Relaxed point defects in Ca3Al2Ge3O12 (Ia-3d)

Each is one defect in a periodic cell, named by the atoms that it adds and removes. Nearby atoms may have rearranged, and its site needn't be the most stable one. Unless it was free, the lattice is the bulk crystal's, which may come from another functional.

One interstitial H atom (Al8Ca12Ge12HO48, net moment 1 μB), relaxed in r2SCAN with the lattice free:
81
Lattice="6.0711 6.0888 -6.0831 6.0703 6.0434 6.0371 6.09 -6.0622 -6.0378" pbc="T T T"
O 11.753 0.607 -10.34
Ge 10.618 0.04 -9.123
O 13.376 2.429 -8.666
O 9.513 1.279 -8.54
Ge 12.142 3.052 -7.585
H 10.369 -1.742 -7.379
O 8.521 3.464 -7.322
O 9.671 -2.401 -7.168
O 7.803 -0.319 -6.683
O 6.645 -4.271 -6.475
O 11.586 1.801 -6.479
O 12.728 4.289 -6.471
Ca 9.129 1.554 -6.095
Ge 9.109 4.582 -6.088
Ca 15.175 4.561 -6.107
Ge 8.908 -1.296 -5.614
O 6.61 1.831 -5.648
O 10.438 -0.308 -5.488
O 7.866 5.703 -5.524
O 13.946 6.488 -5.515
O 14.615 2.634 -4.851
O 9.696 3.466 -4.851
O 8.446 -2.839 -4.766
Ca 12.15 3.041 -4.567
Ca 6.062 -3.053 -4.534
Ge 6.051 3.079 -4.544
O 6.41 -0.584 -4.292
O 12.609 0.597 -4.267
O 11.755 5.495 -4.296
O 8.718 1.272 -3.605
O 15.57 4.827 -3.633
O 9.503 7.279 -3.633
O 7.33 3.634 -3.457
O 13.375 8.549 -3.475
O 4.823 2.531 -3.378
Ge 7.633 -0.044 -3.117
Ca 10.644 0.004 -3.059
Al 9.135 3.043 -3.06
Al 15.163 3.038 -3.092
Ca 7.579 6.06 -3.063
Ge 10.623 6.054 -3.062
Al 9.071 9.056 -3.055
Ca 4.572 0.012 -3.019
Ca 13.655 6.071 -3.03
O 10.917 2.459 -2.665
O 4.831 -2.452 -2.612
O 13.406 3.595 -2.648
O 9.512 4.816 -2.471
O 8.712 -1.282 -2.439
O 2.657 1.292 -2.438
O 6.525 0.539 -1.829
O 5.588 5.426 -1.827
O 11.713 6.662 -1.82
Ca 12.126 9.102 -1.556
Ca 6.254 2.911 -1.533
Ge 12.151 3.028 -1.537
O 8.57 2.629 -1.252
O 9.673 8.69 -1.282
O 4.288 -0.402 -0.587
O 10.361 0.386 -0.587
O 7.851 6.447 -0.625
O 11.556 4.264 -0.433
Ge 9.089 7.572 -0.052
Al 6.089 -0.021 -0.016
Al 12.159 -0.01 -0.02
Ca 3.059 1.54 -0.024
Ge 9.125 1.501 -0.009
Ca 9.122 4.544 -0.01
Al 6.081 6.072 -0.018
Al 12.118 6.081 -0.043
O 5.503 1.776 0.362
O 6.654 4.258 0.365
O 11.551 10.357 0.365
O 10.328 6.475 0.551
O 9.688 2.624 1.23
Ge 6.059 3.027 1.488
O 8.721 4.832 2.449
O 4.797 3.586 2.585
Al 9.103 3.03 3.014
Ge 7.607 6.076 3.022
O 6.475 5.473 4.236
